Relaxed structures: P4/mmm MnIr(112) on F-43m ZnS(110)

1 cell of MnIr(112) on 1 of ZnS(110), with [1-10] along [1-10]; the film is strained by +1.8% and −1.6% in the plane and −0.1% along its normal. The learned potential PET-MAD placed the film on the substrate, for up to three pairs of terminations. DFT then relaxed up to 6 Å on each side of the interface, with the rest of the substrate held and the rest of the film rigid, and the same atoms of each slab alone.

The strained slab of P4/mmm MnIr(112) alone (9 Ir and 9 Mn atoms), relaxed in r2SCAN+rVV10:
18
Lattice="3.7975 0 0 0 5.3705 0 0 0 24" pbc="T T F"
Mn 1.904 0.364 6.709
Ir 1.904 3.056 6.874
Ir 0.006 1.649 8.008
Mn 0.005 4.335 8.048
Ir 1.904 0.202 9.375
Mn 1.904 2.886 9.381
Mn 0.005 1.455 10.667
Ir 0.005 4.15 10.697
Mn 1.904 0.031 12
Ir 1.904 2.716 12
Ir 0.005 1.28 13.314
Mn 0.005 3.965 13.314
Mn 1.904 2.529 14.628
Ir 1.904 5.214 14.628
Mn 0.005 1.092 15.943
Ir 0.005 3.778 15.943
Ir 1.904 2.341 17.257
Mn 1.904 5.027 17.257
